Relaxed surfaces of Ti3Si2Ge2Se (I-4m2)

Miller indices refer to the conventional cell with roughly a = 3.6 Å, c = 39.0 Å. A slab's termination, or an adsorbate's site, needn't be the most stable one. Unless it was free, the lattice is the bulk crystal's, which may come from another functional.

A (001) slab (4 Ge, 2 Se, 4 Si and 6 Ti atoms), relaxed in r2SCAN:
16
Lattice="3.5937 0 0 0 3.5937 0 0 0 32.3351" pbc="T T F"
Se 0 0 7.25
Ti 1.797 1.797 8.282
Ge 1.797 0 10.317
Ge 0 1.797 10.337
Ti 0 0 12.409
Si 1.797 1.797 13.076
Si 1.797 0 14.621
Ti 0 1.797 15.15
Ti 1.797 0 17.185
Si 0 1.797 17.714
Si 1.797 1.797 19.259
Ti 0 0 19.926
Ge 1.797 0 21.998
Ge 0 1.797 22.018
Ti 1.797 1.797 24.053
Se 0 0 25.085

A (116) slab (20 Ge, 10 Se, 20 Si and 30 Ti atoms), relaxed in r2SCAN:
80
Lattice="5.0823 0 0 0 21.0011 0 0 0 25.5384" pbc="T T F"
Si 3.733 18.122 7.449
Ge 1.284 4.939 7.6
Ge 3.822 4.969 7.567
Se 2.54 8.128 7.577
Ti 5.081 7.335 7.756
Si 2.621 1.917 7.877
Ti 1.268 18.576 7.893
Ge 1.285 13.288 8.027
Si 0.011 16.249 7.982
Ge 3.819 13.305 8.07
Ti 2.546 15.742 8.072
Ti 0.057 2.51 8.309
Se 5.077 10.018 8.29
Si 1.257 0.075 8.372
Ti 3.792 20.49 8.488
Ti 2.537 10.748 8.81
Ti 2.55 6.435 9.771
Si 1.219 17.163 9.928
Ge 1.279 4.072 10.074
Ge 3.823 4.052 10.056
Ti 3.776 17.727 10.071
Se 0.007 7.272 10.181
Si 0.032 0.962 10.305
Ti 5.067 14.764 10.277
Ge 1.271 12.377 10.537
Ge 3.82 12.355 10.531
Si 2.53 15.27 10.514
Ti 2.549 1.618 10.552
Ti 1.271 19.625 10.75
Se 2.545 9.079 10.756
Si 3.807 20.13 10.984
Ti 0.002 9.94 11.052
Ti 0.002 5.496 12.124
Si 3.793 16.31 12.237
Se 2.547 6.361 12.405
Ti 1.256 16.824 12.432
Ge 1.275 3.109 12.521
Ge 3.813 3.13 12.533
Ti 2.532 13.817 12.614
Si 2.53 0.142 12.696
Si 5.072 14.402 12.842
Ti 5.073 0.727 12.925
Ge 1.271 11.414 13.005
Ge 3.816 11.435 13.018
Se 0.006 8.183 13.133
Ti 3.797 18.721 13.107
Si 1.252 19.235 13.302
Ti 2.543 9.048 13.414
Ti 2.543 4.604 14.486
Si 1.266 15.416 14.555
Se 0.003 5.465 14.782
Ti 3.812 15.92 14.789
Ge 1.279 2.189 15.008
Ge 3.812 2.167 15.001
Ti 0.008 12.926 14.986
Si 5.071 20.275 15.024
Si 2.573 13.582 15.234
Ti 2.526 20.781 15.261
Se 2.548 7.272 15.357
Ge 1.282 10.492 15.482
Ge 3.82 10.472 15.465
Ti 1.235 17.818 15.468
Si 3.76 18.382 15.61
Ti 0.009 8.11 15.767
Ti 5.078 3.796 16.728
Ti 1.25 15.055 17.05
Se 2.536 4.526 17.249
Ti 2.598 12.034 17.229
Si 3.798 14.469 17.166
Ge 1.278 1.239 17.468
Ge 3.826 1.256 17.511
Ti 0.005 19.804 17.467
Ti 3.809 16.969 17.645
Si 2.553 19.296 17.556
Si 0.08 12.627 17.662
Ti 2.54 7.209 17.782
Ge 3.826 9.605 17.938
Se 5.081 6.416 17.962
Ge 1.281 9.575 17.971
Si 1.192 17.423 18.09

A (118) slab (20 Ge, 10 Se, 20 Si and 30 Ti atoms), relaxed in r2SCAN:
80
Lattice="5.0823 0 0 2.5411 22.0511 0 0 0 25.1455" pbc="T T F"
Si 6.289 11.882 7.323
Se 2.52 3.822 7.36
Ge 1.288 7.065 7.421
Ge 3.829 7.052 7.367
Si 2.558 9.951 7.632
Ti 5.094 9.47 7.677
Ti 3.821 12.27 7.814
Ti 5.08 4.549 7.921
Si 5.161 16.58 8.297
Ge 3.825 19.528 8.313
Ge 6.364 19.552 8.282
Se 2.536 0.549 8.604
Ti 6.34 14.109 8.629
Si 3.804 14.69 8.586
Ti 2.535 21.854 8.681
Ti 2.594 17.084 8.794
Se 5.075 2.497 9.482
Si 3.761 10.644 9.68
Ge 1.272 5.837 9.791
Ge 3.808 5.858 9.797
Ti 2.526 8.236 9.768
Ti 2.536 3.326 9.939
Ti 6.321 11.183 9.883
Si 5.072 8.697 10.046
Si 2.575 15.353 10.608
Ge 6.362 18.438 10.703
Ge 3.817 18.457 10.719
Ti 5.089 20.821 10.66
Ti 3.814 12.987 10.777
Ti 5.09 15.977 10.923
Si 6.35 13.456 11.064
Se 2.547 21.607 11.093
Se 2.545 1.343 11.811
Si 1.249 9.536 11.878
Ti 5.074 7.022 11.979
Ge 1.273 4.592 12.103
Ge 3.81 4.569 12.084
Ti 3.795 10.023 12.128
Ti 5.081 2.173 12.222
Si 2.531 7.58 12.269
Si 5.072 14.266 12.876
Ti 2.54 19.673 12.923
Ti 6.336 11.823 13.018
Ge 3.814 17.255 13.043
Ge 6.351 17.277 13.062
Ti 2.533 14.824 13.166
Si 3.79 12.31 13.268
Se 5.086 20.504 13.334
Se 5.088 0.239 14.053
Si 3.809 8.39 14.081
Ti 2.549 5.869 14.222
Ge 1.276 3.39 14.427
Ge 3.821 3.409 14.443
Ti 1.272 8.859 14.368
Ti 2.548 1.026 14.486
Si 5.116 6.493 14.538
Si 2.531 13.15 15.1
Ti 5.078 18.52 15.207
Ti 3.779 10.663 15.262
Ge 6.349 15.989 15.349
Ti 5.067 13.611 15.378
Ge 3.813 16.009 15.354
Si 6.303 11.202 15.466
Se 2.534 19.349 15.663
Ti 5.135 4.762 16.352
Ti 3.799 7.738 16.516
Se 5.077 21.297 16.542
Ti 7.617 22.043 16.465
Si 1.263 7.157 16.559
Ge 1.284 2.319 16.832
Si 2.62 5.267 16.849
Ge 3.823 2.294 16.864
Ti 2.539 17.297 17.225
Ti 1.28 9.576 17.332
Si 5.099 11.895 17.513
Ti 2.553 12.376 17.469
Ge 3.829 14.781 17.724
Si 3.748 9.964 17.823
Ge 6.37 14.794 17.779
Se 5.062 18.024 17.786

A (114) slab (20 Ge, 10 Se, 20 Si and 30 Ti atoms), relaxed in r2SCAN with the first 29 atoms held:
80
Lattice="5.0823 0 0 2.5411 20.2178 0 0 0 27.0998" pbc="T T F"
Ge 1.271 2.762 11.662
Ge 3.812 2.78 11.667
Se 5.082 7.851 11.671
Ti 2.541 8.738 11.901
Si 5.082 20.008 12.203
Si 6.353 15.208 12.269
Ti 5.082 0.438 12.371
Ti 3.812 15.719 12.402
Ti 5.082 12.753 12.944
Ti 6.353 17.69 12.914
Si 3.812 18.201 13.046
Si 2.541 13.401 13.112
Ti 2.541 4.454 13.414
Se 5.082 5.34 13.644
Ge 3.812 10.411 13.649
Ge 6.353 10.43 13.653
Ge 1.271 2.142 14.126
Ge 3.812 2.123 14.122
Se 2.541 7.212 14.131
Ti 5.082 8.099 14.361
Si 3.812 14.569 14.729
Si 2.541 19.369 14.663
Ti 5.082 20.017 14.831
Ti 6.353 15.08 14.861
Ti 2.541 12.115 15.404
Ti 3.812 17.051 15.373
Si 6.353 17.562 15.506
Si 5.082 12.762 15.572
Ti 5.082 3.815 15.874
Si 6.276 16.436 7.317
Ti 3.821 17 7.729
Si 2.582 14.654 8.07
Si 3.889 19.499 8.1
Ti 5.115 14.135 8.215
Ti 6.353 18.813 8.192
Ge 3.846 11.689 8.472
Ge 6.384 11.724 8.511
Se 5.068 6.517 8.625
Ti 2.52 5.739 8.892
Ge 1.255 3.382 9.048
Ge 3.804 3.367 9.106
Se 2.531 8.474 9.125
Ti 5.08 9.263 9.547
Si 5.055 0.509 9.575
Ti 2.525 1.011 9.94
Si 3.78 15.771 9.886
Ti 6.33 16.357 9.979
Ti 2.546 13.427 10.519
Ti 3.846 18.286 10.478
Si 5.091 13.959 10.692
Si 6.419 18.862 10.658
Ti 5.08 5.094 11.026
Ge 3.818 11.085 11.077
Ge 6.369 11.065 11.071
Se 2.54 5.99 11.306
Se 2.542 4.714 16.075
Ge 1.269 9.747 16.198
Ge 3.81 9.766 16.212
Se 5.085 6.558 16.47
Ge 1.267 1.463 16.684
Ge 3.814 1.479 16.693
Ti 2.543 7.435 16.77
Si 5.037 18.738 17.059
Ti 3.779 14.41 17.234
Ti 2.526 19.321 17.212
Si 6.319 13.914 17.387
Ti 5.115 11.507 17.757
Ti 6.33 16.491 17.761
Si 2.585 12.133 18.11
Si 3.793 16.839 18.121
Ti 2.539 3.297 18.197
Se 5.08 4.059 18.638
Ge 1.277 9.172 18.756
Ge 3.816 9.153 18.796
Ti 5.08 6.785 18.885
Se 2.54 6.013 19.147
Ge 3.807 0.864 19.246
Ge 1.264 0.85 19.268
Ti 5.034 18.72 19.512
Si 2.483 18.14 19.612

A (114) slab (20 Ge, 10 Se, 20 Si and 30 Ti atoms), relaxed in r2SCAN with the first 30 atoms held:
80
Lattice="5.0823 0 0 2.5411 20.2178 0 0 0 26.6961" pbc="T T F"
Si 3.812 17.125 11.124
Ti 2.541 2.354 11.226
Ti 6.353 17.635 11.257
Ti 2.541 14.67 11.799
Ti 3.812 19.607 11.769
Si 6.353 20.117 11.901
Si 5.082 15.317 11.967
Ti 5.082 6.37 12.269
Se 2.541 7.257 12.499
Ge 3.812 12.346 12.508
Ge 6.353 12.327 12.504
Ge 1.271 4.039 12.977
Ge 3.812 4.058 12.981
Se 5.082 9.128 12.986
Ti 2.541 10.015 13.216
Si 2.541 1.068 13.517
Si 6.353 16.486 13.584
Ti 5.082 1.715 13.686
Ti 3.812 16.996 13.716
Ti 6.353 18.968 14.228
Ti 5.082 14.031 14.259
Si 2.541 14.679 14.427
Si 3.812 19.478 14.361
Ti 2.541 5.731 14.729
Se 5.082 6.618 14.959
Ge 3.812 11.688 14.963
Ge 6.353 11.707 14.968
Ge 1.271 3.419 15.441
Ge 3.812 3.4 15.436
Se 2.541 8.489 15.445
Ge 3.769 13.296 7.281
Se 2.584 8.445 7.481
Ge 6.504 14.286 7.59
Ti 5.118 7.671 7.743
Ge 3.837 5.314 7.844
Ge 1.299 5.291 7.871
Se 5.15 10.419 7.989
Si 2.62 2.349 8.521
Ti 2.594 11.103 8.483
Si 6.262 17.805 8.587
Ti 5.139 2.964 8.877
Ti 3.775 18.276 8.963
Si 1.26 0.578 9.229
Si 2.521 16.005 9.332
Ti 3.799 0.024 9.392
Ti 5.053 15.378 9.414
Ti 2.562 7.025 9.862
Ge 3.808 13.009 9.899
Ge 6.35 12.982 9.937
Se 5.103 7.906 10.156
Ge 1.282 4.719 10.432
Ge 3.824 4.698 10.419
Se 2.558 9.733 10.574
Ti 5.094 10.638 10.75
Si 5.112 1.666 11.053
Ti 5.084 9.376 15.659
Si 5.087 0.523 15.929
Si 3.821 15.89 15.997
Ti 2.538 1.056 16.087
Ti 6.373 16.41 16.173
Ti 2.554 13.447 16.682
Ti 3.788 18.362 16.668
Si 6.311 18.94 16.742
Si 5.12 14.124 16.837
Ti 5.08 5.173 17.059
Se 2.537 5.951 17.511
Ge 3.82 11.028 17.613
Ge 6.36 11.013 17.638
Ti 2.541 8.685 17.826
Ge 1.289 2.76 18.041
Ge 3.834 2.781 18.089
Se 5.081 7.881 18.065
Ti 5.101 0.351 18.409
Ti 3.814 15.804 18.509
Si 5.105 20.078 18.571
Si 6.356 15.243 18.676
Ti 6.364 17.769 18.914
Ti 5.127 12.917 18.972
Si 3.75 18.267 19.312
Si 2.618 13.451 19.379

A (112) slab (20 Ge, 10 Se, 20 Si and 30 Ti atoms), relaxed in r2SCAN:
80
Lattice="5.0823 0 0 0 19.7329 0 0 0 26.5059" pbc="T T F"
Ge 3.749 13.453 7.205
Si 0.071 3.034 7.313
Ge 1.388 14.437 7.375
Ti 2.582 3.598 7.657
Se 2.578 8.698 7.973
Si 1.163 18.057 7.956
Si 3.806 1.345 8.241
Se 0.058 10.674 8.244
Ti 3.763 18.556 8.315
Ti 0.03 7.95 8.353
Ti 1.266 0.829 8.481
Ge 1.288 5.649 8.742
Ge 3.831 5.658 8.72
Ti 2.58 11.423 8.653
Si 2.494 16.349 8.894
Ti 5.027 15.758 9.068
Ge 3.792 13.47 9.835
Si 2.577 2.672 9.937
Ge 1.248 13.45 9.87
Ti 0.013 3.348 9.993
Ti 2.557 7.514 10.515
Si 3.737 17.639 10.604
Ti 1.22 18.22 10.615
Se 0.019 8.435 10.721
Ti 3.82 0.483 10.871
Se 2.558 10.306 10.897
Si 1.268 1.027 10.99
Ti 0.01 11.229 10.964
Ge 1.273 5.304 11.411
Ge 3.822 5.287 11.396
Ti 2.507 15.359 11.492
Si 5.059 15.985 11.619
Si 5.078 2.429 12.415
Ti 2.536 3.063 12.495
Ge 1.271 13.125 12.499
Ge 3.81 13.135 12.489
Ti 0.016 7.162 13.029
Se 2.557 8.07 13.121
Si 1.253 17.372 13.058
Ti 3.798 17.917 13.125
Ti 1.257 0.18 13.381
Si 3.794 0.725 13.448
Se 0.016 10.027 13.385
Ti 2.557 10.934 13.476
Ge 1.269 4.962 14.017
Ge 3.812 4.971 14.007
Ti 5.077 15.033 14.011
Si 2.537 15.668 14.091
Si 2.518 2.112 14.887
Ti 5.048 2.738 15.014
Ge 1.281 12.81 15.11
Ge 3.815 12.793 15.095
Ti 2.551 6.868 15.542
Si 3.809 17.07 15.516
Se 0.017 7.791 15.609
Ti 1.279 17.614 15.635
Se 2.56 9.662 15.785
Si 1.195 0.457 15.902
Ti 3.761 19.61 15.891
Ti 0.015 10.583 15.991
Ti 2.554 14.749 16.513
Ge 3.789 4.647 16.636
Si 0.036 15.425 16.569
Ge 1.251 4.626 16.671
Ti 2.485 2.339 17.437
Si 5.035 1.748 17.612
Ge 1.29 12.439 17.785
Ge 3.829 12.448 17.764
Ti 0.039 6.673 17.853
Ti 3.807 17.268 18.024
Ti 2.571 10.146 18.153
Ti 1.222 19.274 18.191
Se 2.599 7.423 18.262
Si 1.264 16.752 18.265
Si 3.704 0.039 18.55
Se 0.037 9.399 18.533
Ti 0.041 14.498 18.849
Ge 3.929 3.66 19.131
Si 2.612 15.062 19.193
Ge 1.208 4.643 19.301

A (105) slab (16 Ge, 8 Se, 16 Si and 24 Ti atoms), relaxed in r2SCAN with the first 24 atoms held:
64
Lattice="3.5937 0 0 -1.7969 21.5325 0 0 0 27.8422" pbc="T T F"
Si 1.797 14.69 11.686
Ge 0 19.327 11.838
Ge 1.797 6.494 11.877
Si 0 11.131 12.029
Ti 1.797 3.856 12.643
Ti 0 16.695 12.606
Ti 0 8.376 12.741
Ti 1.797 21.216 12.705
Ti 0 13.461 13.099
Ge 0 5.727 13.502
Ge 1.797 18.595 13.479
Se 0 2.273 13.894
Ti 1.797 10.86 13.882
Si 1.797 15.338 13.96
Si 1.797 8.234 14.653
Se 0 21.299 14.72
Si 1.797 13.191 14.952
Ge 1.797 4.995 15.143
Ge 0 17.828 15.104
Si 0 9.631 15.295
Ti 1.797 2.356 15.909
Ti 0 15.196 15.872
Ti 0 6.877 16.007
Ti 1.797 19.716 15.971
Ti 1.797 13.873 7.833
Si 1.797 11.208 8.012
Se 1.797 2.828 8.174
Ge 1.797 7.761 8.32
Si 1.797 16.383 8.383
Ge 0 20.809 8.384
Si 0 12.479 8.822
Ti 0 1.324 9.445
Ti 0 18.187 9.428
Ti 0 9.821 9.524
Ti 1.797 5.151 9.56
Ti 0 14.939 9.837
Ge 0 7.164 10.005
Ge 1.797 20.166 10.035
Se 0 3.723 10.703
Ti 1.797 12.34 10.656
Si 1.797 16.833 10.681
Si 1.797 9.68 11.36
Se 1.797 1.261 11.451
Ti 0 11.975 16.324
Ge 0 4.178 16.795
Ge 1.797 17.082 16.783
Ti 1.797 9.401 17.135
Se 0 0.769 17.176
Si 1.797 13.951 17.241
Se 0 19.841 17.919
Si 1.797 6.806 17.962
Si 1.797 11.776 18.133
Ge 1.797 3.384 18.592
Ge 0 16.381 18.627
Si 0 8.132 18.711
Ti 0 5.323 19.063
Ti 0 13.706 19.113
Ti 1.797 18.409 19.069
Ti 1.797 0.705 19.184
Ti 0 10.63 19.438
Ge 0 2.794 20.281
Ge 1.797 15.829 20.333
Si 1.797 12.203 20.414
Se 1.797 20.744 20.447

A (114) slab (20 Ge, 10 Se, 20 Si and 30 Ti atoms), relaxed in r2SCAN:
80
Lattice="5.0823 0 0 2.5411 20.2178 0 0 0 26.5297" pbc="T T F"
Ge 4.074 5.122 6.996
Ge 1.229 6.234 7.305
Se 2.557 11.331 7.271
Si 5.117 2.918 7.866
Ti 5.111 11.885 7.863
Si 3.702 18.413 7.928
Ti 2.498 3.544 8.243
Ti 6.32 18.906 8.33
Si 3.72 1.195 8.56
Si 5.077 16.627 8.638
Ti 1.196 0.639 8.731
Ti 2.536 16.123 8.802
Ge 3.805 13.749 9.129
Ge 6.351 13.782 9.053
Ti 5.14 7.579 9.346
Se 2.632 8.417 9.288
Ge 3.816 5.31 9.731
Se 5.124 10.331 9.729
Ge 1.282 5.291 9.773
Ti 2.568 11.284 9.999
Si 2.541 2.284 10.406
Si 6.276 17.712 10.498
Ti 5.066 2.954 10.577
Ti 3.754 18.279 10.584
Ti 3.788 0.011 11.067
Ti 5.066 15.346 11.08
Si 1.235 0.536 11.248
Si 2.521 15.924 11.291
Ti 2.561 7.011 11.6
Ge 3.823 12.989 11.675
Ge 6.36 13.01 11.664
Se 5.11 7.864 11.858
Se 2.569 9.76 12.225
Ge 1.27 4.685 12.34
Ge 3.819 4.669 12.309
Ti 5.113 10.657 12.458
Si 5.061 1.734 12.851
Si 3.783 17.121 12.891
Ti 2.521 2.346 13.009
Ti 6.328 17.646 13.024
Ti 2.521 14.678 13.521
Ti 3.787 19.595 13.506
Si 6.324 20.121 13.639
Si 5.061 15.29 13.679
Ti 5.113 6.366 14.071
Ge 6.352 12.339 14.19
Ge 3.819 12.355 14.221
Se 2.569 7.264 14.305
Se 5.11 9.159 14.671
Ge 1.278 4.014 14.866
Ge 3.823 4.035 14.854
Ti 2.561 10.013 14.93
Si 2.521 1.1 15.239
Si 6.318 16.488 15.281
Ti 5.066 1.678 15.449
Ti 3.788 17.013 15.463
Ti 6.295 18.962 15.946
Ti 5.066 14.07 15.953
Si 3.735 19.53 16.032
Si 2.541 14.74 16.124
Ti 2.568 5.74 16.53
Se 5.124 6.693 16.801
Ge 3.816 11.714 16.799
Ge 6.365 11.733 16.757
Se 2.632 8.607 17.241
Ti 5.14 9.444 17.183
Ge 3.805 3.275 17.401
Ge 1.269 3.242 17.476
Ti 2.536 0.901 17.727
Ti 6.278 16.385 17.799
Si 5.077 0.396 17.891
Si 3.72 15.829 17.97
Ti 3.779 18.335 18.2
Ti 2.498 13.48 18.286
Si 6.243 18.829 18.602
Ti 5.111 5.139 18.667
Si 5.117 14.106 18.663
Ge 6.312 10.79 19.224
Se 2.557 5.692 19.259
Ge 4.074 11.902 19.534

A (110) slab (20 Ge, 10 Se, 20 Si and 30 Ti atoms), relaxed in r2SCAN with the first 32 atoms held:
80
Lattice="5.0823 0 0 -2.5411 19.5686 0 0 0 28.6763" pbc="T T F"
Ti 3.812 1.018 12.432
Si 1.271 1.546 12.432
Ge 1.271 5.842 12.432
Ge 3.812 5.823 12.432
Ge -1.271 13.745 12.432
Ge 1.271 13.726 12.432
Si 1.271 18.023 12.432
Ti -1.271 18.55 12.432
Si 0 3.083 13.703
Ti 2.541 3.752 13.703
Ti 0 7.901 13.703
Se 2.541 8.818 13.703
Se 0 10.751 13.703
Ti 2.541 11.667 13.703
Ti 0 15.816 13.703
Si 2.541 16.486 13.703
Ti 1.271 1.018 14.973
Si 3.812 1.546 14.973
Ge 1.271 5.823 14.973
Ge 3.812 5.842 14.973
Ge -1.271 13.726 14.973
Ge 1.271 13.745 14.973
Si -1.271 18.023 14.973
Ti 1.271 18.55 14.973
Si 2.541 3.083 16.244
Ti 0 3.752 16.244
Ti 2.541 7.901 16.244
Se 0 8.818 16.244
Se 2.541 10.751 16.244
Ti 0 11.667 16.244
Ti 2.541 15.816 16.244
Si 0 16.486 16.244
Si 1.341 1.588 7.336
Si 1.2 17.981 7.336
Ti 3.793 0.935 7.595
Ti -1.252 18.634 7.595
Si -0.046 3.134 8.509
Si 2.588 16.435 8.509
Ti 2.499 3.596 8.785
Ti 0.042 15.973 8.785
Ge 1.245 5.843 9.749
Ge 3.782 5.871 9.707
Ge -1.241 13.697 9.707
Ge 1.296 13.726 9.749
Ti 1.29 1.004 9.933
Ti 1.252 18.564 9.933
Si 3.841 1.592 9.988
Si -1.3 17.976 9.988
Se 0.002 8.817 11.079
Se 2.539 10.751 11.079
Si 2.534 3.157 11.225
Ti -0.004 3.698 11.205
Ti 2.545 15.87 11.205
Si 0.007 16.412 11.225
Ti 2.54 7.944 11.317
Ti 0.001 11.624 11.317
Ti 3.834 1.064 17.437
Ti -1.293 18.504 17.437
Ge 1.268 5.84 17.613
Ge 3.81 5.815 17.622
Ge 1.273 13.729 17.613
Ge -1.269 13.754 17.622
Si 1.292 1.517 17.708
Si 1.249 18.052 17.708
Ti 2.496 3.75 18.678
Ti -0.003 7.929 18.735
Se 2.54 8.854 18.671
Se 0.001 10.715 18.671
Ti 2.544 11.639 18.735
Ti 0.046 15.819 18.678
Si -0.06 3.05 18.862
Si 2.602 16.519 18.862
Ge 1.263 5.761 20.236
Ge 1.279 13.808 20.236
Ge 3.802 5.77 20.277
Ge -1.261 13.799 20.277
Ti 2.545 8.056 20.949
Ti -0.004 11.513 20.949
Se 0.001 8.722 21.395
Se 2.54 10.847 21.395

A (215) slab (28 Ge, 14 Se, 28 Si and 42 Ti atoms), relaxed in r2SCAN with the first 42 atoms held:
112
Lattice="8.0358 0 0 -4.0179 19.9768 0 0 0 25.8641" pbc="T T F"
Ti 3.214 1.104 11.014
Si 1.607 5.283 10.977
Se -1.607 13.117 11.009
Ge 0 8.147 11.209
Ge -3.214 16.193 11.198
Ti 5.625 3.26 11.392
Ti 4.018 6.1 11.629
Ti -1.607 10.326 11.582
Ti 0.804 14.177 11.612
Ti 3.214 18.402 11.564
Si 5.625 0.748 11.908
Ge 2.411 8.29 12
Ge -0.804 16.374 11.981
Si 0 3.939 12.073
Se 0.804 11.385 12.185
Si -2.411 19.22 12.217
Ti 0 1.427 12.589
Si 6.429 5.606 12.551
Se 3.214 13.441 12.583
Ge 4.821 8.471 12.783
Ge 1.607 16.516 12.772
Ti 2.411 3.584 12.966
Ti 0 18.726 13.139
Ti 0.804 6.423 13.204
Ti 3.214 10.649 13.156
Ti -2.411 14.5 13.186
Si 2.411 1.072 13.482
Si 4.821 4.262 13.647
Ge -0.804 8.613 13.574
Ge 4.018 16.697 13.555
Se 5.625 11.708 13.759
Si 2.411 19.543 13.791
Si 3.214 5.929 14.125
Ti 4.821 1.75 14.163
Se 0 13.764 14.157
Ge -1.607 16.84 14.346
Ge 1.607 8.794 14.357
Ti 7.232 3.907 14.541
Ti 0 10.972 14.731
Ti -3.214 19.049 14.713
Ti 5.625 6.746 14.778
Ti 2.411 14.823 14.76
Si 1.8 3.112 7.417
Si 0.057 4.634 7.773
Se 4.892 12.466 7.825
Ge 3.472 16.329 7.788
Ge 6.322 7.423 7.956
Ti 1.674 0.695 8.126
Ti 3.989 2.573 8.475
Si 4.053 -0.001 8.631
Ti 2.379 5.354 8.622
Ge 0.738 7.567 8.647
Ti 1.592 17.851 8.619
Ti 5.019 9.887 8.729
Ti -0.925 13.374 8.745
Ge -2.454 15.579 8.744
Si 6.472 3.262 8.801
Si 4.021 18.731 8.822
Se -0.643 10.622 8.963
Si 4.847 5.011 9.242
Ge 3.179 7.908 9.251
Se 1.594 12.844 9.295
Ge 0.005 15.866 9.274
Ti 6.396 0.774 9.524
Ti 0.857 2.912 9.879
Ti -1.614 18.132 9.985
Ti -0.797 5.741 10.118
Ti 3.993 13.802 10.069
Ti 1.573 10.054 10.163
Ge 2.422 16.001 10.282
Si 0.75 0.412 10.394
Ge 5.613 7.93 10.37
Si 3.262 3.677 10.57
Se 3.99 11.093 10.653
Si 0.76 18.908 10.683
Si 7.253 1.327 15.051
Si 1.622 4.564 15.173
Ge 4.011 8.945 15.219
Se 2.413 12.053 15.232
Ge 0.777 17.031 15.249
Si -0.796 19.863 15.358
Ti 1.574 2.066 15.702
Si -0.024 6.17 15.678
Se 4.823 14.048 15.681
Ti 4.005 4.242 16.034
Ge 3.266 17.193 15.975
Ge -1.619 9.172 16.086
Ti -0.811 15.028 16.12
Ti 2.355 7.052 16.244
Ti 1.596 19.43 16.222
Ti 4.837 11.355 16.264
Si 3.923 1.775 16.737
Ge -2.244 17.228 16.949
Si 6.329 4.893 16.957
Se -0.802 12.31 17.039
Si 7.923 0.088 17.136
Ge 0.811 9.26 17.082
Ti 6.436 2.312 17.191
Si 4.68 6.571 17.295
Ti 0.706 4.309 17.447
Se 1.402 14.585 17.408
Ti 1.722 11.801 17.524
Ti 3.794 15.279 17.614
Ti -0.854 7.302 17.686
Ge 3.238 9.588 17.653
Ti -1.582 19.811 17.736
Si 0.843 1.865 18.272
Ge 2.789 17.803 18.398
Ge 0.374 18.28 18.434
Si 4.898 0.745 18.548
Se 3.933 12.686 18.475
Ge 5.316 8.757 18.615
